Relaxed structures from a DFT study of ZrCp(NMe2)3 adsorbed on a free monolayer of MoS2

They can include metastable forms and reference structures, such as a clean host or a free molecule. Learned potentials proposed many of the starting structures, and made any amorphous part.

A slab (C11H23Mo16N3S32Zr), relaxed in r2SCAN+rVV10 with the first atom held:
86
Lattice="12.6927 0 0 -6.3464 10.9922 0 0 0 27" pbc="T T F"
S 1.587 0.916 5
S 4.76 0.917 5.002
S 7.933 0.92 5.001
S 11.105 0.916 5.004
S -0.001 3.664 5.005
S 3.173 3.666 5.003
S 6.348 3.668 5.006
S 9.518 3.666 5.008
S -1.589 6.411 5.006
S 1.585 6.41 5.002
S 4.762 6.412 5.004
S 7.933 6.413 5.01
S -3.172 9.158 5.003
S -0.003 9.159 5
S 3.174 9.159 4.998
S 6.345 9.158 5.002
Mo 0.001 1.831 6.558
Mo 3.172 1.833 6.555
Mo 6.347 1.834 6.557
Mo 9.519 1.832 6.56
Mo -1.587 4.579 6.562
Mo 1.586 4.58 6.56
Mo 4.76 4.58 6.56
Mo 7.933 4.582 6.565
Mo -3.173 7.33 6.564
Mo 0 7.327 6.558
Mo 3.172 7.327 6.556
Mo 6.346 7.33 6.562
Mo -4.76 10.076 6.554
Mo -1.587 10.076 6.559
Mo 1.585 10.077 6.55
Mo 4.759 10.075 6.558
S 1.587 0.911 8.11
S 4.759 0.92 8.11
S 7.931 0.914 8.113
S 11.106 0.915 8.115
S 0.001 3.662 8.117
S 3.172 3.663 8.115
S 6.344 3.664 8.117
S 9.52 3.663 8.119
S -1.585 6.413 8.117
S 1.586 6.412 8.115
S 4.757 6.413 8.115
S 7.932 6.416 8.123
S -3.176 9.165 8.118
S 0.003 9.16 8.109
S 3.166 9.159 8.106
S 6.349 9.164 8.115
H 4.624 9.687 10.333
H -1.406 10.038 10.342
H 6.004 7.695 10.587
H 0.107 1.62 10.73
H 2.774 1.793 10.745
H -2.529 7.885 10.697
H 4.511 0.439 11.345
H 11.218 0.088 11.395
C 4.902 9.993 11.354
C -1.715 10.349 11.353
C 0.736 1.605 11.608
C 2.143 1.697 11.616
C 6.187 8.032 11.621
C -2.708 8.243 11.724
N 6.199 9.479 11.718
N -2.926 9.678 11.762
H 7.135 7.598 11.947
H 4.114 9.602 12.017
H -0.875 10.101 12.022
H -3.56 7.694 12.129
H 5.394 7.594 12.248
H -1.828 7.96 12.322
Zr -4.762 10.327 12.506
C 0.298 1.473 12.948
C 2.58 1.619 12.961
H -0.725 1.367 13.277
H 3.606 1.646 13.3
C 1.438 1.488 13.786
N -4.73 9.296 14.298
H 5.877 9.141 14.458
H -2.643 9.331 14.505
H 1.437 1.4 14.862
C 6.772 9.02 15.072
C -3.537 9.129 15.099
H 6.78 7.99 15.461
H -3.46 8.102 15.488
H 6.679 9.689 15.944
H -3.525 9.802 15.972

A slab (C11H23Mo16N3S32Zr), relaxed in r2SCAN+rVV10 with the first atom held:
86
Lattice="12.6927 0 0 -6.3464 10.9922 0 0 0 27" pbc="T T F"
S 1.587 0.916 5
S 4.764 0.912 5.005
S 7.934 0.913 5.004
S 11.108 0.914 5.001
S 0.003 3.661 5.006
S 3.176 3.662 5.003
S 6.349 3.66 5.006
S 9.523 3.662 5.006
S -1.581 6.407 5.005
S 1.589 6.407 5.005
S 4.762 6.407 4.999
S 7.939 6.406 5
S -3.168 9.158 5.002
S 0.003 9.156 5.006
S 3.174 9.156 5.001
S 6.35 9.159 4.997
Mo 0.002 1.828 6.56
Mo 3.176 1.829 6.556
Mo 6.349 1.829 6.562
Mo 9.521 1.828 6.558
Mo -1.582 4.576 6.562
Mo 1.59 4.575 6.561
Mo 4.762 4.576 6.559
Mo 7.936 4.578 6.561
Mo -3.17 7.325 6.557
Mo 0.005 7.324 6.561
Mo 3.177 7.324 6.557
Mo 6.352 7.326 6.551
Mo -4.756 10.074 6.554
Mo -1.584 10.072 6.561
Mo 1.59 10.073 6.56
Mo 4.762 10.072 6.554
S 1.592 0.911 8.108
S 4.76 0.913 8.116
S 7.936 0.912 8.116
S 11.104 0.908 8.11
S 0.006 3.659 8.119
S 3.173 3.659 8.119
S 6.348 3.662 8.117
S 9.522 3.659 8.117
S -1.585 6.411 8.112
S 1.592 6.406 8.118
S 4.769 6.412 8.103
S 7.935 6.412 8.113
S -3.172 9.157 8.114
S 0.004 9.156 8.118
S 3.178 9.157 8.113
S 6.35 9.157 8.11
H 0.083 1.357 10.346
H 3.433 7.191 10.386
H 4.426 4.959 10.482
H -1.411 4.725 10.597
H 0.002 6.992 10.724
H 2.464 1.301 11.037
H -1.007 2.55 11.061
C -0.172 1.884 11.279
C 3.055 7.033 11.408
C 4.026 4.866 11.502
C -1.067 5.205 11.501
H 2.149 7.626 11.523
C -0.327 6.404 11.568
H 3.854 3.801 11.68
N 2.809 5.637 11.675
N 0.965 2.601 11.805
H -0.524 1.111 11.982
C 2.07 1.674 11.996
H 3.82 7.443 12.088
H 4.817 5.196 12.194
H 2.89 2.142 12.545
Zr 1.234 4.556 12.485
H 1.752 0.796 12.578
C -1.272 4.741 12.823
C -0.07 6.684 12.931
H -1.795 3.839 13.105
H 0.488 7.525 13.315
C -0.661 5.659 13.709
N 2.11 4.135 14.309
H 3.469 5.729 14.35
H 0.842 2.494 14.635
H -0.638 5.585 14.786
C 3.037 4.985 15.022
C 1.539 3.133 15.184
H 3.861 4.399 15.457
H 2.319 2.486 15.612
H 2.552 5.52 15.855
H 0.993 3.582 16.03

A slab (C11H23Mo16N3S32Zr), relaxed in r2SCAN+rVV10 with the first atom held:
86
Lattice="12.6927 0 0 -6.3464 10.9922 0 0 0 27" pbc="T T F"
S 1.587 0.916 5
S 4.763 0.917 4.994
S 7.94 0.915 4.997
S 11.108 0.915 5.001
S 0.006 3.664 4.996
S 3.177 3.665 4.996
S 6.351 3.665 4.995
S 9.522 3.664 4.996
S -1.58 6.415 4.994
S 1.593 6.412 5
S 4.764 6.414 5
S 7.936 6.414 4.997
S -3.171 9.163 4.996
S 0.006 9.16 4.996
S 3.179 9.158 5.002
S 6.349 9.161 5.002
Mo 6.351 1.833 6.549
Mo -1.583 4.583 6.547
Mo -3.167 7.33 6.549
Mo -1.582 10.077 6.55
Mo 0.001 1.833 6.553
Mo 3.177 1.834 6.551
Mo 9.523 1.833 6.556
Mo 1.592 4.58 6.554
Mo 4.765 4.579 6.552
Mo 7.937 4.581 6.552
Mo 0.005 7.329 6.552
Mo 3.178 7.327 6.557
Mo 6.351 7.328 6.556
Mo -4.756 10.076 6.555
Mo 1.591 10.075 6.553
Mo 4.763 10.076 6.558
S 1.589 0.919 8.107
S 4.765 0.918 8.101
S 7.934 0.914 8.109
S 11.109 0.918 8.113
S 0 3.666 8.106
S 3.183 3.663 8.11
S 6.348 3.661 8.108
S 9.526 3.669 8.107
S -1.582 6.413 8.107
S 1.59 6.412 8.11
S 4.766 6.408 8.115
S 7.942 6.415 8.105
S -3.167 9.161 8.109
S 0.003 9.161 8.108
S 3.176 9.159 8.113
S 6.352 9.16 8.113
H 1.592 4.54 10.305
H 8.043 2.886 10.418
H 7.114 5.13 10.417
H 3.09 1.115 10.61
H 5.693 0.581 10.909
H 1.718 2.922 11.002
H 3.161 6.295 10.982
C 1.789 3.984 11.235
C 3.619 1.056 11.55
C 7.725 2.796 11.47
C 6.789 4.974 11.458
H 5.891 5.581 11.606
C 4.992 0.771 11.708
H 7.565 1.739 11.682
N 6.539 3.572 11.729
N 3.077 4.331 11.787
H 0.969 4.242 11.926
C 3.149 5.774 11.953
H 8.574 3.143 12.081
H 7.579 5.381 12.108
Zr 4.668 3.2 12.536
H 4.041 6.067 12.511
H 2.279 6.152 12.511
C 3.063 1.26 12.836
C 5.289 0.803 13.091
H 2.033 1.507 13.051
H 6.259 0.64 13.539
C 4.095 1.1 13.79
N 4.939 4.183 14.332
H 7.032 4.172 14.387
H 2.864 4.314 14.634
H 3.994 1.198 14.861
C 6.183 4.368 15.045
C 3.8 4.452 15.184
H 6.276 5.396 15.426
H 3.815 5.486 15.559
H 6.265 3.697 15.916
H 3.774 3.79 16.066

A slab (C11H23Mo16N3S32Zr), relaxed in r2SCAN+rVV10 with the first atom held:
86
Lattice="12.6927 0 0 -6.3464 10.9922 0 0 0 27" pbc="T T F"
S 1.587 0.916 5
S 4.758 0.918 5
S 7.933 0.917 5.001
S 11.105 0.919 5
S -0.001 3.667 5
S 3.171 3.666 4.999
S 6.341 3.665 4.994
S 9.521 3.666 4.995
S -1.586 6.416 5.003
S 1.586 6.418 5.004
S 4.757 6.418 5.001
S 7.932 6.42 4.996
S -3.172 9.162 5.001
S 0.001 9.162 5.004
S 3.172 9.163 5.004
S 6.345 9.164 4.999
Mo 7.928 4.583 6.543
Mo -0.001 1.834 6.555
Mo 3.172 1.834 6.555
Mo 6.345 1.836 6.554
Mo 9.519 1.835 6.555
Mo -1.589 4.583 6.556
Mo 1.587 4.584 6.554
Mo 4.759 4.583 6.553
Mo -3.174 7.331 6.557
Mo 0 7.331 6.56
Mo 3.173 7.332 6.56
Mo 6.345 7.333 6.555
Mo -4.76 10.078 6.555
Mo -1.586 10.079 6.556
Mo 1.587 10.08 6.56
Mo 4.76 10.081 6.557
S 1.583 0.917 8.109
S 4.759 0.92 8.112
S 7.932 0.922 8.112
S 11.107 0.919 8.114
S 0.002 3.668 8.109
S 3.173 3.667 8.111
S 6.346 3.668 8.107
S 9.509 3.671 8.102
S -1.589 6.413 8.115
S 1.587 6.414 8.114
S 4.761 6.414 8.112
S 7.93 6.409 8.105
S -3.172 9.165 8.112
S -0.001 9.164 8.115
S 3.175 9.165 8.118
S 6.346 9.167 8.111
H 10.789 2.821 10.279
H 7.753 8.033 10.35
H 5.333 8.098 10.551
H 9.562 0.698 10.66
H 1.529 2.497 10.728
H 2.854 0.177 10.777
C -1.513 2.747 11.307
H -0.542 3.24 11.325
C -4.864 8.44 11.371
H -3.932 9.001 11.435
C 2.479 0.708 11.639
C 1.78 1.932 11.614
C 5.478 8.467 11.579
C 9.94 0.778 11.692
N 11.262 1.375 11.739
N 6.688 9.259 11.697
H 4.59 9.042 11.849
H 10.486 3.326 11.939
H 7.904 7.57 12.043
H 3.588 10.771 12.133
H 5.51 7.584 12.237
H 9.212 1.383 12.256
Zr 0.101 0.178 12.493
C 1.447 2.275 12.947
C 2.581 0.29 12.988
H 0.897 3.15 13.261
H -3.296 10.374 13.341
C 1.949 1.262 13.799
N 5.546 10.627 14.273
H 6.492 8.762 14.417
H 10.837 1.435 14.493
H 1.854 1.23 14.873
C 5.924 9.458 15.037
C 11.127 0.561 15.081
H 5.038 8.928 15.418
H 10.209 0.09 15.463
H 6.542 9.718 15.912
H 11.695 0.914 15.958

The free adsorbate (C11H23N3Zr), relaxed in r2SCAN+rVV10:
38
C11H23N3Zr
Zr -0.252 0.162 -0.067
C -2.799 0.272 0.051
C -2.486 0.828 -1.213
C -1.785 2.033 -0.999
C -1.659 2.226 0.396
C -2.29 1.137 1.047
H -3.322 -0.657 0.224
H -2.733 0.408 -2.175
H -1.397 2.682 -1.769
H -1.159 3.049 0.885
H -2.361 0.992 2.114
C 0.606 -2.73 -0.43
N -0.43 -1.779 -0.801
C -1.421 -2.443 -1.619
H 0.177 -3.608 0.077
H 1.152 -3.102 -1.311
H 1.33 -2.278 0.252
H -1.867 -3.302 -1.093
H -0.98 -2.836 -2.548
H -2.226 -1.765 -1.897
C 1.725 0.51 2.402
N 0.631 -0.186 1.765
C -0.032 -1.089 2.681
H 1.388 1.117 3.256
H 2.475 -0.197 2.791
H 2.219 1.171 1.688
H 0.661 -1.856 3.061
H -0.447 -0.566 3.557
H -0.854 -1.614 2.184
C 2.384 0.362 -1.457
N 1.289 1.187 -0.98
C 1.541 2.579 -1.267
H 3.333 0.636 -0.973
H 2.527 0.463 -2.544
H 2.203 -0.696 -1.251
H 2.49 2.909 -0.819
H 1.62 2.767 -2.35
H 0.751 3.213 -0.869
